Relaxed structures: amorphous Si53Al47 oxynitride with 7% N

A learned potential made each cell by melting and quenching, and DFT then relaxed it at 0 K.

A cell of the glass, with its volume free (Al18N4O61Si20), relaxed in r2SCAN+rVV10:
103
Lattice="10.9625 0 0 0 10.9625 0 0 0 10.9625" pbc="T T T"
Si 4.776 6.299 0.014
O 10.649 1.51 0.072
Al 2.83 0.307 0.254
O 10.572 7.506 0.461
O 4.047 1.49 0.609
Al 5.808 0.969 0.741
O 4.669 4.785 0.692
O 8.41 0.301 0.817
Si 8.626 4.344 0.884
Al 7.787 9.653 0.896
O 4.982 7.495 1.061
O 6.123 10.191 1.132
Si 9.536 1.36 1.221
O 6.013 2.586 1.365
O 8.886 2.807 1.429
O 9.979 5.117 1.36
Al 4.685 9.161 1.417
Si 10.795 6.441 1.607
O 1.855 10.851 1.586
O 7.427 5.002 1.714
Al 5.947 4.216 2.008
O 1.279 6.125 2.197
O 8.279 8.831 2.326
O 10.951 9.231 2.436
O 0.781 3.262 2.491
N 10.452 0.878 2.653
Si 0.737 10.644 2.684
O 4.264 9.69 2.998
Si 9.605 8.701 3.15
Al 1.437 4.698 3.197
O 9.997 7.064 3.325
Si 10.893 2.309 3.409
O 5.283 4.738 3.46
O 2.803 4.067 3.993
O 9.601 3.06 4.114
O 1.377 10.536 4.224
Si 4.122 4.785 4.525
O 0.172 5.077 4.515
O 9.591 9.339 4.634
Al 4.106 10.063 4.619
O 7.996 0.538 4.745
O 3.64 6.341 4.755
O 0.723 2.111 4.911
Si 10.591 6.565 4.887
Al 8.289 2.241 4.982
O 6.847 3.097 5.126
O 0.729 7.647 5.279
O 3.514 0.652 5.398
Al 1.379 9.211 5.435
O 3.148 8.794 5.476
Al 10.737 3.555 5.64
Si 8.599 10.252 5.554
Al 1.775 1.017 5.836
Si 3.893 7.357 5.936
O 4.633 4.235 5.969
O 5.462 7.748 6.019
O 5.342 10.292 6.029
O 9.493 6.458 6.081
O 7.613 9.147 6.196
Si 5.947 3.398 6.429
O 9.407 2.523 6.462
O 1.384 10.413 6.744
Si 4.504 0.666 6.763
O 0.866 4.219 6.778
Si 6.14 8.992 6.809
O 9.448 10.87 6.772
N 5.463 1.91 7.188
O 2.334 1.866 7.293
O 3.391 6.873 7.366
Si 9.317 1.312 7.589
O 6.842 4.114 7.566
Si 9.363 6.494 7.746
O 3.911 10.744 8.064
Si 0.606 4.671 8.285
O 10.003 5.109 8.287
O 7.814 6.473 8.283
Al 2.168 10.251 8.336
O 10.007 7.788 8.438
O 10.653 1.267 8.45
O 8.029 1.461 8.469
N 6.006 8.944 8.487
Al 6.422 1.99 8.775
O 1.384 6.006 8.76
Si 2.595 7.059 8.771
O 2.147 8.605 8.838
Si 2.188 2.311 8.855
O 1.002 3.395 9.201
Al 7.052 4.787 9.194
Al 7.035 7.683 9.332
Al 5.032 10.176 9.413
O 3.477 2.962 9.503
N 1.848 0.673 9.637
Si 0.122 0.561 9.838
O 6.036 3.369 9.797
O 5.901 0.678 9.901
O 6.115 6.256 9.993
O 3.521 6.619 10.021
O 10.63 10.012 10.01
Al 9.959 8.421 10.059
O 8.397 4.484 10.274
O 8.14 8.567 10.457
Al 4.6 3.118 10.828
O 3.923 9.866 10.827

A cell of the glass, with its volume free (Al17N5O58Si20), relaxed in r2SCAN+rVV10:
100
Lattice="10.8279 0 0 0 10.8279 0 0 0 10.8279" pbc="T T T"
Al 2.014 6.05 0.103
Al 10.577 2.003 0.207
Si 3.586 8.755 0.16
O 0.765 10.02 0.503
Si 6.158 7.703 0.819
Si 10.347 9.045 0.831
O 4.274 2.247 0.923
Al 5.989 2.546 1.045
O 6.376 4.41 0.965
O 6.996 0.383 1.118
O 5.097 6.713 1.499
O 9.157 9.849 1.642
O 10.749 7.769 1.689
O 3.305 8.841 1.757
O 10.364 2.535 1.871
O 6.833 8.632 1.943
O 2.126 6.069 1.999
Si 3.175 1.997 2.054
Si 7.612 10.05 2.073
O 2.513 0.546 2.172
Si 5.741 5.382 2.165
O 2.065 3.386 2.254
O 4.379 4.607 2.54
O 6.39 2.493 2.751
Si 2.83 4.84 2.813
Si 3.19 10.046 2.838
Si 0.367 3.428 2.863
Al 0.56 6.689 2.869
O 0.048 4.987 3.016
O 4.667 10.363 3.33
O 6.65 5.937 3.368
O 3.86 2.179 3.532
O 7.416 10.299 3.689
Si 5.403 2.371 3.99
O 2.209 9.684 4.045
O 0.773 7.584 4.34
O 0.732 2.842 4.358
N 2.678 4.848 4.497
O 10.322 9.946 4.464
Al 5.767 10.146 4.611
Al 6.739 7.123 4.65
Si 0.861 9.138 4.733
O 5.363 3.72 4.933
Al 8.687 10.008 4.947
O 5.798 1.191 5.04
O 5.424 8.274 4.968
O 8.112 8.303 5.211
Si 1.624 3.751 5.366
Si 4.019 4.4 5.508
O 8.247 0.653 5.86
O 3.032 3.11 6.083
O 9.1 3.688 6.131
O 9.845 6.295 6.115
O 7.039 6.216 6.176
O 1.136 9.64 6.331
O 0.798 4.418 6.537
O 5.97 10.095 6.533
Al 6.575 0.946 6.638
Al 9.101 2.038 6.637
Al 8.487 7.199 6.554
Si 10.055 4.836 6.73
O 4.414 5.398 6.661
Al 5.02 8.574 6.701
O 3.254 0.423 6.796
O 10.677 1.563 7.037
O 3.42 8.702 7.276
Al 3.533 1.985 7.41
Si 2.467 9.962 7.365
Al 5.91 5.735 7.479
Al 0.14 10.79 7.467
O 9.544 9.851 7.646
O 5.311 2.066 7.682
O 7.651 1.982 7.801
O 5.631 7.48 7.96
O 8.2 7.819 8.191
O 9.792 5.042 8.314
O 2.714 2.774 8.642
Si 6.477 2.857 8.621
N 1.454 10.433 8.651
N 6.479 4.517 8.752
Si 8.936 9.108 8.895
Al 6.608 8.129 9.245
O 7.502 9.848 9.434
O 0.244 3.447 9.943
Si 10.214 4.884 9.857
Si 1.946 3.087 9.984
O 6.602 2.112 10.14
O 9.772 8.682 10.169
Si 1.747 0.004 10.272
Al 7.701 0.63 10.348
O 9.337 1.079 10.292
Al 7.271 5.166 10.347
O 0.37 6.013 10.392
O 2.863 7.462 10.41
O 3.267 10.226 10.416
N 7.116 6.96 10.533
O 2.58 4.423 10.638
O 5.241 8.682 10.631
O 8.871 4.578 10.667
N 1.573 1.622 10.788

A cell of the glass, with its volume free (Al18N4O61Si20), relaxed in r2SCAN+rVV10:
103
Lattice="10.8349 0 0 0 10.8349 0 0 0 10.8349" pbc="T T T"
Al 3.402 5.348 0.088
O 6.225 7.242 0.095
Si 7.819 6.943 0.213
Si 1.702 1.245 0.317
Si 5.942 0.467 0.501
Al 8.742 4.308 0.518
N 0.093 1.656 0.627
O 2.435 8.737 0.573
Si 1.541 7.422 0.722
O 5.584 2.112 0.772
O 4.725 4.464 0.857
O 4.738 10.367 0.932
O 8.41 8.295 0.992
Si 8.633 9.991 1.162
N 7.401 0.3 1.322
O 8.215 5.799 1.264
O 2.469 6.128 1.406
O 8.704 2.913 1.567
Al 3.221 9.885 1.592
O 2.33 0.657 1.72
O 0.359 7.599 1.735
Al 10.206 2.184 2.239
Al 4.699 3.194 2.158
Al 9.71 7.994 2.406
Al 7.502 1.861 2.507
O 2.887 3.558 2.489
N 9.565 9.803 2.56
O 6.391 3.608 2.779
Al 2.062 5.119 2.87
O 0.349 4.965 2.991
Al 2.436 1.95 3.201
O 3.124 9.456 3.238
O 4.246 1.742 3.282
O 9.039 1.373 3.383
O 0.668 2.028 3.438
O 8.776 4.506 3.713
O 9.432 7.009 3.745
O 6.637 1.347 3.944
Si 7.184 4.527 3.896
Si 9.158 10.66 3.913
Si 10.037 5.538 4.005
O 6.516 5.981 4.066
O 2.849 5.601 4.345
O 4.959 7.956 4.372
Si 5.201 1.178 4.537
Si 3.964 9.213 4.55
O 8.017 9.976 4.78
O 4.893 10.483 4.914
O 10.466 0.021 4.977
O 2.334 1.975 5.143
Si 5.891 6.952 5.194
Al 0.537 1.679 5.275
O 6.973 3.777 5.301
O 10.554 5.494 5.51
O 3 8.985 5.803
O 4.766 2.02 5.886
Si 3.185 5.622 5.892
O 6.951 7.692 6.148
O 10.614 2.818 6.242
O 4.846 6.041 6.153
O 0.452 8.527 6.196
Al 7.636 9.263 6.278
Si 3.294 2.532 6.375
Si 10.713 10.006 6.408
Si 7.565 3.344 6.71
O 7.929 1.817 6.796
N 3.367 4.18 6.786
Al 10.396 4.413 6.822
O 2.346 6.683 6.779
Si 1.973 8.255 6.821
O 0.932 0.267 6.952
O 9.218 9.937 7.119
O 8.652 4.448 7.38
O 6.816 10.307 7.51
O 6.418 3.825 7.735
Al 4.949 4.768 7.694
O 2.653 1.949 7.796
Al 8.329 0.55 7.853
O 0.39 4.988 8.2
O 2.031 9.037 8.202
Al 2.273 10.808 8.196
O 4.065 10.775 8.154
Si 5.487 10.223 8.548
O 5.954 6.054 8.562
Al 7.576 5.168 8.713
O 5.405 8.649 8.886
O 9.444 1.218 8.992
Al 2.887 3.123 9.122
O 4.505 3.821 9.227
O 8.354 6.53 9.57
Si 5.325 7.212 9.581
O 6.18 0.325 9.715
Si 0.594 5.222 9.747
O 1.191 0.314 9.77
O 3.877 6.636 9.887
O 2.092 4.468 10.015
Si 10.357 0.676 10.181
O 7.36 4.054 10.168
O 0.967 6.75 10.183
O 2.89 2.072 10.507
Al 5.705 3.553 10.507
O 10.296 4.524 10.636
O 9.584 10.18 10.68
